Relaxed structures: MgSe0.9375Te0.0625/Hg0.125Cd0.875S0.6875Se0.3125 on InP(001)

Each layer is strained to the substrate's lattice, and an alloy is one quasirandom cell.

Bulk Hg0.125Cd0.875S0.6875Se0.3125, strained in its (001) plane (14 Cd, 2 Hg, 11 S and 5 Se atoms), relaxed in r2SCAN+rVV10:
32
Lattice="8.3226 0 0 0 8.3226 0 0 0 12.0771" pbc="T T T"
Cd 4.167 0.002 0.759
Hg 8.32 0.056 0.832
Cd 4.161 4.161 0.776
Cd 8.321 4.095 0.858
S 2.104 4.168 2.269
S 6.217 4.168 2.267
S 2.121 8.316 2.28
S 6.204 8.315 2.277
Cd 2.144 2.089 3.715
Cd 6.178 2.083 3.703
Cd 6.24 6.239 3.745
Cd 2.083 6.233 3.757
S 4.167 2.097 5.234
Se 8.316 2.095 5.228
S 4.168 6.226 5.227
S 8.315 6.224 5.219
Cd 4.158 0.001 6.66
Cd 4.214 4.159 6.72
Cd 0.003 8.259 6.729
Cd 8.265 4.22 6.789
Se 2.103 0.011 8.302
Se 6.219 0.028 8.293
S 6.217 4.136 8.286
Se 2.101 4.152 8.294
Hg 6.179 6.188 9.817
Cd 2.083 2.085 9.928
Cd 6.236 2.143 9.877
Cd 2.156 6.24 9.873
S 4.174 2.09 11.378
S 8.307 2.105 11.365
Se 0.001 6.217 11.378
S 4.165 6.236 11.398

A superlattice of the two layers (21 Cd, 3 Hg, 24 Mg, 18 S, 29 Se and 1 Te atoms), relaxed in r2SCAN:
96
Lattice="8.3226 0 0 0 8.3226 0 0 0 36.3126" pbc="T T T"
Mg 0.002 4.234 0.811
Mg 4.16 4.172 0.762
Mg 0.001 8.249 0.814
Mg 4.161 8.313 0.763
Se 2.096 4.18 2.285
Se 6.228 4.18 2.281
Se 2.096 8.303 2.285
Se 6.228 8.303 2.283
Mg 2.094 2.08 3.759
Mg 6.23 2.08 3.757
Mg 2.095 6.241 3.808
Mg 6.229 6.241 3.806
Se 0 2.08 5.236
Se 4.162 2.08 5.284
Se 0 6.241 5.295
Se 4.162 6.241 5.325
Mg 0 0.027 6.762
Mg 4.162 0.011 6.808
Mg 0 4.132 6.762
Mg 4.162 4.149 6.808
Se 2.06 0.031 8.288
Se 6.263 0.031 8.288
Se 2.06 4.128 8.288
Se 6.263 4.128 8.288
Mg 1.971 6.241 9.733
Mg 6.352 6.241 9.732
Mg 2.077 2.08 9.848
Mg 6.246 2.079 9.847
Se 0 2.08 11.36
Se 4.162 2.079 11.359
Se 0 6.241 11.362
Te 4.162 6.241 11.36
Mg -0.001 0.004 12.872
Mg 8.322 4.155 12.874
Mg 4.162 0.108 12.986
Mg 4.162 4.051 12.986
Se 2.049 0.022 14.433
Se 6.273 0.022 14.435
Se 2.05 4.137 14.433
Se 6.273 4.137 14.437
Mg 2.073 6.242 15.908
Mg 6.249 6.243 15.912
Mg 2.058 2.078 15.962
Mg 6.262 2.077 15.966
Se 4.158 2.077 17.428
Se 0.001 6.224 17.41
Se 4.159 6.243 17.383
Se 0.001 2.101 17.47
Cd 4.159 4.181 19.029
Cd 4.152 8.3 19.035
Cd 0 4.183 19.091
Hg 0.009 8.306 19.08
S 2.099 4.188 20.535
S 6.222 4.186 20.53
S 6.21 8.295 20.544
S 2.111 8.295 20.57
Cd 2.132 2.095 21.983
Cd 6.189 2.082 21.963
Cd 2.084 6.226 22.073
Cd 6.236 6.237 22.05
S 4.169 2.098 23.51
Se 8.313 2.097 23.523
S 4.17 6.225 23.549
S 8.312 6.222 23.538
Cd 4.157 0.016 24.974
Cd 4.212 4.146 25.036
Cd 0.004 8.267 25.047
Cd 8.265 4.214 25.112
Se 2.104 0.018 26.634
Se 6.219 0.034 26.624
Se 2.101 4.149 26.628
S 6.215 4.131 26.618
Cd 6.239 2.144 28.228
Cd 2.154 6.243 28.215
Hg 6.181 6.19 28.152
Cd 2.079 2.086 28.281
S 4.175 2.094 29.74
S 8.306 2.11 29.734
Se 8.322 6.217 29.738
S 4.167 6.232 29.754
Cd 4.176 0.002 31.201
Cd 4.163 4.163 31.234
Hg 8.313 0.054 31.288
Cd 8.321 4.102 31.321
S 2.107 4.164 32.744
S 6.216 4.165 32.749
S 2.125 8.322 32.73
S 6.201 8.321 32.752
Cd 2.148 2.077 34.202
Cd 6.176 2.082 34.21
Cd 2.09 6.247 34.223
Cd 6.235 6.242 34.233
Se 0.003 2.079 35.737
S 0.004 6.243 35.713
S 4.159 6.242 35.73
S 4.159 2.081 35.768
